Relaxed structures: amorphous In40Sn23Zn23W14 oxide

A learned potential made each cell by melting and quenching, and DFT then relaxed it at 0 K.

A cell of the glass, with its volume free (In14O62Sn9W5Zn8), relaxed in r2SCAN+rVV10:
98
Lattice="10.9474 0 0 0 10.9474 0 0 0 10.9474" pbc="T T T"
O 5.277 7.803 0.032
O 3.529 2.025 0.247
In 6.843 3.652 0.313
O 2.725 5.033 0.32
Zn 7.229 7.084 0.334
O 0.707 0.108 0.386
O 8.536 0.84 0.635
O 0.215 7.718 0.588
In 9.938 9.4 0.597
Zn 9.627 5.076 0.831
Sn 3.697 8.78 0.855
W 2.188 0.964 1.012
O 7.684 5.494 1.295
O 8.176 8.493 1.26
O 1.455 2.617 1.461
O 5.351 3.798 1.766
In 3.265 3.882 1.862
Zn 6.749 9.321 2.174
W 8.642 0.973 2.367
Sn 0.857 7.007 2.352
O 2.582 8.128 2.365
O 4.869 9.346 2.416
O 10.202 5.766 2.526
O 9.877 10.464 2.493
O 2.748 0.418 2.596
O 7.4 2.561 2.588
O 2.059 5.448 2.776
O 9.96 2.148 3.061
O 7.338 10.945 3.111
In 8.246 6.04 3.199
W 5.986 3.296 3.55
O 6.822 7.653 3.595
O 4.001 3.208 3.717
O 0.39 8.167 3.973
O 6.606 4.842 4.105
In 3.87 8.588 4.084
Zn 2.814 1.603 4.191
O 1.288 2.925 4.195
In 10.336 9.961 4.466
O 0.95 0.477 4.608
In 2.012 4.823 4.681
W 10.617 2.211 4.896
O 5.978 2.287 5.024
O 8.591 6.634 5.124
O 3.187 6.802 5.14
O 9.458 0.858 5.235
W 7.188 8.119 5.331
O 9.756 3.671 5.408
O 5.594 9.139 5.389
O 8.502 9.293 5.458
O 0.6 6.002 5.614
O 2.617 9.382 5.558
O 3.589 0.94 5.888
Sn 1.291 7.847 5.856
O 2.96 4.004 6.317
Sn 1.753 0.103 6.443
O 0.076 9.451 6.459
In 9.729 5.554 6.553
Zn 5.072 10.644 6.58
O 0.765 1.943 6.67
In 4.828 2.712 6.812
O 6.95 7.231 6.865
In 3.681 6 7.039
O 5.443 4.717 7.07
O 5.949 1.097 7.666
O 0.05 4.326 7.739
O 2.094 7.573 7.68
Sn 1.806 3.314 7.9
In 9.391 8.958 7.874
O 8.368 4.686 8.024
O 10.25 7.124 7.966
O 7.486 9.814 7.954
Sn 6.681 5.718 8.302
O 4.463 9.84 8.327
O 3.47 2.285 8.378
O 4.948 7.033 8.402
O 1.669 10.726 8.391
O 9.202 1.612 8.608
O 2.524 5.165 8.69
Zn 2.703 9.128 8.766
Sn 7.495 0.689 9.055
Sn 9.741 3.524 9.094
Sn 6.024 8.766 9.099
Zn 0.099 0.582 9.335
In 0.92 6.654 9.309
O 7.486 7.349 9.372
O 0.699 2.522 9.521
In 4.569 0.933 9.635
O 9.766 10.045 9.592
O 6.369 2.081 10.033
O 5.887 5.036 10.02
In 4.043 6.043 10.117
O 6.294 10.421 10.246
O 10.827 5.114 10.279
O 2.685 7.795 10.266
O 8.885 3.491 10.882
Zn 1.261 3.858 10.852
O 3.306 10.533 10.939

A cell of the glass, with its volume free (In16O64Sn8W5Zn9), relaxed in r2SCAN+rVV10:
102
Lattice="11.0412 0 0 0 11.0412 0 0 0 11.0412" pbc="T T T"
O 2.023 0.74 0.063
O 4.229 3.184 0.136
O 8.412 7.745 0.162
In 9.244 0.19 0.303
O 7.345 10.325 0.254
O 0.725 4.917 0.381
O 6.263 5.919 0.358
W 4.797 4.928 0.627
O 3.459 6.134 0.701
In 3.862 1.222 1.034
O 10.308 9.447 0.95
In 1.415 10.061 1.225
O 5.343 8.615 1.272
Zn 3.553 8.298 1.563
O 9.293 3.853 1.829
W 9.326 8.085 1.794
W 11.037 4.391 1.941
O 9.952 6.456 1.859
O 1.661 7.91 1.926
O 5.765 1.243 2.008
O 3.391 10.322 2.115
In 6.307 10.3 2.107
O 0.705 2.782 2.308
O 5.129 4.392 2.294
O 8.995 0.626 2.356
O 7.746 8.531 2.648
O 3.294 2.077 2.92
O 0.772 10.973 3.004
O 0.599 5.346 3.277
In 8.91 2.541 3.401
O 10.259 8.677 3.379
In 5.215 2.624 3.558
Sn 1.587 1.634 3.824
O 2.964 6.007 3.914
In 1.173 7.345 3.878
Sn 9.965 10.649 3.898
O 5.564 9.889 4.077
Zn 3.495 10.011 4.059
O 7.145 2.86 4.309
Zn 6.943 7.776 4.294
O 10.454 1.471 4.536
O 5.31 6.957 4.615
O 9.777 3.955 4.8
O 7.956 10.772 4.781
O 2.318 8.734 4.93
O 8.586 7.07 5.031
O 4.658 4.074 5.136
O 2.567 0.393 5.238
W 4.102 5.765 5.23
O 1.729 2.909 5.384
O 5.454 1.241 5.467
O 0.048 6.791 5.565
W 6.296 10.68 5.692
O 10.386 9.917 5.78
Sn 9.384 5.469 5.953
In 10.877 2.78 6.242
O 7.148 8.766 6.273
In 7.111 2.653 6.371
In 1.509 9.982 6.435
Sn 9.197 8.437 6.454
O 2.773 5.96 6.576
O 4.944 9.796 6.615
Zn 2.731 1.778 6.671
O 7.658 4.724 6.696
O 5.285 6.113 7.048
O 9.032 2.349 7.238
O 7.139 0.34 7.313
Sn 0.932 6.502 7.339
O 0.349 0.969 7.352
O 11.007 4.647 7.353
O 9.589 6.786 7.585
Sn 5.704 8.095 7.575
O 0.949 8.45 7.754
In 9.382 0.373 7.876
O 5.995 2.994 8.111
O 2.487 10.903 8.148
O 9.14 9.395 8.226
Sn 6.53 4.976 8.375
O 2.549 2.619 8.466
Zn 3.673 6.027 8.462
O 3.937 7.924 8.504
O 6.976 6.986 8.861
O 1.829 5.832 9.083
Zn 4.373 2.717 9.237
Zn 9.205 3.041 9.187
Zn 1.131 4.069 9.153
O 5.886 9.409 9.189
Sn 1.249 1.115 9.267
Zn 10.874 9.039 9.27
In 3.694 9.809 9.398
In 6.594 0.326 9.511
O 8.209 4.613 9.528
O 4.831 4.904 9.53
In 9.037 6.484 9.622
O 8.427 1.283 9.731
O 0.003 2.679 9.712
O 10.767 10.888 9.825
O 4.63 0.711 10.007
O 10.81 7.339 10.115
In 6.446 8.05 10.736
O 2.4 8.875 10.738
In 1.555 6.884 11.005

A cell of the glass, with its volume free (In14O62Sn9W5Zn8), relaxed in r2SCAN+rVV10:
98
Lattice="10.8979 0 0 0 10.8979 0 0 0 10.8979" pbc="T T T"
O 2.103 2.52 0.084
O 6.539 6.246 0.139
O 6.741 9.456 0.104
Zn 5.572 7.928 0.196
O 5.127 0.686 0.448
O 2.262 9.171 0.442
Zn 3.079 0.857 0.487
In 9.298 5.764 0.526
In 1.58 4.407 0.718
Sn 6.298 4.547 1.222
O 8.881 7.674 1.382
O 4.187 7.881 1.485
O 10.798 5.063 1.709
O 8.135 4.599 1.934
O 3.419 0.035 2.182
W 5.358 1.017 2.248
O 6.662 2.192 2.279
W 2.571 8.867 2.339
O 1.691 7.318 2.388
O 5.149 4.933 2.741
O 2.209 4.341 2.781
O 1.297 9.933 2.949
O 4.142 2.17 3.047
Zn 4.737 6.928 3.109
In 8.103 8.033 3.206
O 5.887 10.528 3.291
Zn 8.717 3.551 3.421
In 0.719 5.699 3.472
In 2.187 1.011 3.634
O 8.991 9.948 3.662
O 0.129 1.369 3.77
O 3.737 8.742 3.818
Sn 3.772 4.008 3.966
O 6.42 7.265 4.052
O 8.485 1.753 4.347
O 9.514 6.99 4.351
O 10.31 4.266 4.534
W 9.739 0.346 4.686
O 3.93 5.903 4.718
O 2.436 2.8 5.057
O 7.648 4.364 5.071
Sn 4.855 9.977 5.074
O 3.115 0.107 5.216
O 1.182 6.722 5.163
Zn 10.857 8.138 5.317
O 0.237 10.006 5.31
Zn 0.512 2.892 5.375
O 5.114 3.582 5.56
In 5.94 5.716 5.602
O 5.554 0.899 5.748
Sn 9.183 5.559 5.721
In 7.005 2.391 5.758
Zn 2.79 6.651 6.156
O 8.671 10.591 6.22
O 10.4 1.483 6.277
O 6.083 8.983 6.363
O 3.656 8.854 6.5
In 3.964 2.035 6.687
In 1.785 10.158 6.715
O 7.656 6.443 6.755
O 10.058 7.71 7.097
In 8.107 8.654 7.085
O 4.666 6.548 7.166
O 10.228 4.972 7.301
O 2.248 1.105 7.42
O 8.129 2.444 7.631
Sn 9.396 0.703 7.931
O 2.023 6.127 7.886
W 4.827 8.358 7.916
O 3.051 3.371 8.201
O 5.842 4.569 8.294
O 0.026 10.291 8.265
O 1.961 8.887 8.353
O 5.421 1.541 8.462
Sn 0.165 6.525 8.508
O 6.597 8.027 8.54
O 8.131 10.14 8.726
In 9.648 3.688 8.801
In 3.781 5.219 8.794
O 4.756 9.944 8.825
In 7.182 6.055 8.948
O 10.656 1.965 9.05
Sn 1.776 2.081 9.055
Sn 6.557 2.957 9.304
O 4.275 7.458 9.477
O 9.061 6.952 9.565
Sn 6.321 0.038 9.668
W 1.006 9.559 9.804
O 2.041 0.231 9.933
O 8.069 4.323 9.924
O 0.058 4.936 9.908
O 7.642 1.463 10.118
O 0.719 7.66 10.13
In 8.672 8.841 10.559
O 3.076 5.445 10.738
O 10.382 9.965 10.73
Zn 2.748 7.289 10.808
O 5.371 3.42 10.858

A cell of the glass, with its volume free (In14O61Sn8W5Zn9), relaxed in r2SCAN+rVV10:
97
Lattice="10.8732 0 0 0 10.8732 0 0 0 10.8732" pbc="T T T"
O 6.369 4.952 0.071
O 5.031 10.171 0.172
O 8.251 2.697 0.321
W 1.357 7.574 0.445
O 1.832 10.238 0.357
O 8.89 5.99 0.657
Zn 1.198 1.283 0.804
O 1.483 3.27 0.879
O 7.425 10.67 1.007
O 3.107 7.852 1.146
O 5.051 2.317 1.19
In 3.531 3.758 1.241
W 7.265 5.812 1.362
O 1.01 6.095 1.381
Sn 8.868 1.075 1.588
O 6.197 7.258 1.575
In 5.819 0.562 2.09
O 0.851 8.586 2.076
In 0.266 4.293 2.219
In 2.651 9.827 2.188
O 10.122 2.392 2.544
O 4.248 5.076 2.587
O 1.895 0.939 2.679
O 7.085 4.648 2.748
In 4.404 7.104 2.716
O 9.715 10.602 2.867
O 8.51 7.627 2.986
O 7.479 1.536 3.076
O 4.318 10.637 3.101
Sn 10.2 8.667 3.346
O 9.609 4.93 3.441
O 3.029 8.31 3.807
In 0.271 1.073 3.986
In 8.513 3.221 4.042
Zn 3.443 1.194 4.076
O 1.28 4.562 4.077
In 5.357 4.383 4.267
O 5.805 6.779 4.442
Zn 8.176 0.037 4.512
O 3.809 2.941 4.523
O 6.641 9.731 4.536
O 0.896 9.894 4.484
O 0.26 7.415 4.683
Sn 7.554 7.866 4.749
O 9.335 1.447 5.138
Sn 10.618 5.542 5.098
O 9.158 9.195 5.127
W 2.399 9.156 5.334
O 6.989 3.671 5.436
O 3.877 5.364 5.477
O 1.172 2.174 5.595
O 3.036 10.786 5.588
Sn 2.393 3.938 5.658
O 8.722 6.408 5.76
O 9.657 3.994 6.066
O 4.071 8.512 6.163
O 5.438 1.115 6.33
Zn 10.365 8.357 6.365
In 5.576 9.972 6.362
Sn 5.005 6.733 6.459
O 1.151 5.409 6.636
O 6.697 8.012 6.69
O 1.521 8.468 6.779
In 10.39 2.121 6.859
Sn 8.055 4.894 7.037
Zn 6.614 2.351 7.074
O 6.121 5.314 7.321
O 2.875 3.298 7.537
Zn 4.016 1.712 7.587
O 9.353 0.661 8.114
O 8.064 3.114 8.084
O 3.904 6.447 8.11
In 1.917 6.831 8.058
O 9.827 8.231 8.134
Zn 7.898 7.752 8.205
O 3.639 10.76 8.226
O 5.89 9.733 8.45
O 0.863 10.53 8.419
Zn 4.545 4.651 8.53
O 5.333 2.86 8.599
O 8.468 5.945 8.676
O 10.774 3.026 8.807
In 1.81 3.442 9.449
In 9.921 9.858 9.412
W 2.333 10.411 9.38
Sn 9.121 2.084 9.495
O 7.05 0.993 9.589
O 2.261 8.476 9.587
O 0.987 6.193 9.791
Zn 9.885 6.506 9.791
O 2.309 1.382 9.942
O 7.921 8.955 9.917
W 6.524 10.186 10.042
O 3.484 4.385 10.176
In 6.213 2.892 10.438
O 10.622 8.292 10.73
O 10.122 0.739 10.845

A cell of the glass, with its volume free (In14O63Sn8W6Zn8), relaxed in r2SCAN+rVV10:
99
Lattice="11.1013 0 0 0 11.1013 0 0 0 11.1013" pbc="T T T"
Zn 3.114 1.682 0.061
In 5.735 3.935 0.136
O 10.671 9.853 0.122
O 1.113 1.434 0.248
O 7.668 2.812 0.489
O 2.406 8.718 0.614
O 10.404 3.519 0.669
O 5.887 6.082 0.651
O 7.175 10.778 0.732
O 3.879 11.045 0.743
O 3.994 3.145 0.919
O 8.725 5.245 1.136
In 10.826 5.666 1.136
O 3.179 6.23 1.102
O 5.324 9.111 1.17
O 8.028 8.116 1.298
W 9.887 8.768 1.278
Zn 10.958 1.856 1.62
Zn 7.487 1.315 1.719
O 11.091 7.782 2.176
Sn 3.584 9.443 2.17
O 0.946 4.908 2.528
O 9.256 9.929 2.516
O 5.789 1.462 2.622
O 6.262 4.239 2.56
In 6.909 9.281 2.625
O 9.128 1.89 2.708
In 5.354 6.205 2.66
In 8.243 3.919 2.789
In 4.421 3.103 2.933
O 1.015 2.122 3.132
O 2.028 10.099 3.187
In 2.339 6.133 3.304
O 3.755 7.694 3.29
Zn 0.158 3.659 3.809
O 3.978 4.958 3.755
O 6.475 7.562 3.827
O 4.798 10.004 3.787
O 9.612 4.834 3.993
O 7.231 10.684 4.141
Sn 1.818 0.703 4.213
In 9.145 0.316 4.256
O 3.672 1.595 4.266
Zn 0.585 8.83 4.429
Sn 5.534 0.68 4.454
O 0.003 10.873 4.457
O 1.226 6.909 4.868
O 9.891 7.961 4.952
O 6.767 2.258 5.099
In 5.099 8.394 5.137
Sn 10.445 6.054 5.443
O 0.417 4.241 5.6
O 9.347 1.843 5.82
O 1.649 1.093 6.184
O 1.332 9.327 6.235
O 9.091 10.371 6.235
O 5.017 0.201 6.4
W 7.802 2.334 6.629
Sn 8.813 8.452 6.635
In 11.093 10.855 6.632
O 8.883 6.425 6.784
O 6.782 8.791 6.804
O 3.298 3.277 6.9
O 4.111 8.27 6.888
In 2.117 7.658 7.078
Sn 1.571 4.376 7.156
In 3.429 1.199 7.263
O 8.323 3.869 7.314
O 3.126 5.665 7.327
O 0.501 6.164 7.316
O 5.822 3.131 7.354
O 5.793 5.85 7.421
Zn 6.489 10.602 7.523
W 4.669 4.434 7.737
O 7.516 1.064 7.851
Zn 7.741 5.55 8.121
O 10.005 8.588 8.259
In 5.534 7.836 8.398
O 0.095 0.156 8.615
O 0.864 3.586 8.761
In 10.72 6.805 9.089
O 2.74 1.318 9.192
O 7.358 7.27 9.247
O 1.522 8.092 9.186
O 5.632 9.888 9.345
Zn 0.256 9.563 9.419
Sn 0.729 1.783 9.462
O 4.476 4.29 9.473
O 9.652 2.232 9.596
O 9.688 5.042 9.571
O 4.013 7.201 9.719
O 7.343 4.612 9.969
O 5.562 1.329 10.433
W 9.039 3.618 10.525
O 1.063 6.076 10.634
W 2.597 7.175 10.805
O 9.758 7.312 10.983
W 5.553 10.762 10.972
Sn 7.688 6.582 11.072

A cell of the glass, with its volume free (In16O64Sn8W5Zn9), relaxed in r2SCAN+rVV10:
102
Lattice="10.8847 0 0 0 10.8847 0 0 0 10.8847" pbc="T T T"
O 3.582 10.273 0.134
W 4.211 1.474 0.169
Sn 9.769 0.251 0.515
O 7.91 7.272 0.693
Sn 0.531 4.747 0.821
O 2.519 4.9 0.854
O 5.064 5.714 1.022
O 10.815 6.663 1.05
Zn 7.472 9.204 1.077
O 0.561 9.71 1.145
O 2.679 1.784 1.172
O 2.603 7.891 1.227
O 9.431 4.335 1.277
O 5.364 1.862 1.55
In 4.367 9.081 1.75
O 10.704 1.459 1.823
In 6.13 3.994 1.858
O 8.613 10.577 2.144
Sn 3.489 6.174 2.241
In 8.943 6.238 2.196
Sn 0.744 8.019 2.352
In 1.429 0.286 2.456
O 6.205 9.71 2.545
O 7.612 2.751 2.696
O 0.726 3.987 2.709
In 6.819 0.859 2.95
In 9.677 2.924 3.001
O 7.175 5.504 3.045
O 3.459 10.552 2.966
In 2.611 3.173 3.058
O 4.243 4.424 3.128
O 9.692 7.955 3.107
O 4.547 7.574 3.217
O 1.73 6.485 3.311
O 0.786 9.543 3.722
O 2.129 1.408 4.067
O 9.432 5.175 4.094
In 9.035 9.677 4.124
O 5.06 1.535 4.189
Zn 5.818 8.469 4.295
W 3.844 0.319 4.737
O 7.917 0.513 4.72
In 0.621 5.338 4.775
O 10.399 2.468 4.858
W 7.573 5.141 4.896
O 2.283 3.98 5.082
O 5.875 5.586 5.162
O 7.42 8.666 5.345
O 2.79 9.547 5.272
Zn 4.087 4.742 5.449
O 5.194 10.116 5.373
O 7.648 3.479 5.56
Zn 1.346 2.286 5.715
O 0.691 7.407 5.665
W 1.068 9.138 5.699
O 10.313 10.068 5.739
O 3.255 1.198 6.248
O 8.178 6.157 6.328
In 6.868 0.088 6.424
O 3.066 6.234 6.497
In 9.445 2.259 6.64
O 10.869 4.755 6.695
O 4.931 4.002 7.037
O 5.323 7.438 7.168
Sn 7.315 7.885 7.233
O 0.452 1.711 7.334
Zn 6.689 3.506 7.432
O 1.291 9.672 7.402
O 8.643 0.565 7.651
O 6.131 1.579 7.744
Zn 9.401 5.431 7.709
In 4.098 2.325 7.816
Zn 1.419 5.005 7.83
O 9.138 8.341 7.803
W 3.763 6.917 7.993
O 6.453 9.645 8.077
O 8.481 3.555 8.164
In 10.223 10.09 8.157
O 2.484 3.58 8.586
O 3.447 8.672 8.729
O 7.412 6.803 8.938
O 2.28 6.297 8.998
Zn 7.443 0.888 9.241
In 1.264 1.969 9.198
O 4.766 5.893 9.205
O 3.304 1.029 9.268
O 0.223 8.433 9.425
Sn 5.012 9.712 9.455
O 9.756 5.545 9.607
O 0.295 0.263 9.863
In 9.314 7.615 9.903
Zn 3.381 4.694 10.017
Sn 8.895 3.756 10.217
O 5.779 0.445 10.323
O 4.524 3.046 10.278
O 0.147 3.364 10.304
In 1.804 9.231 10.292
O 8.619 9.799 10.383
Sn 6.319 6.396 10.523
O 8.591 1.773 10.556
O 7.056 4.46 10.787
O 5.597 8.378 10.837
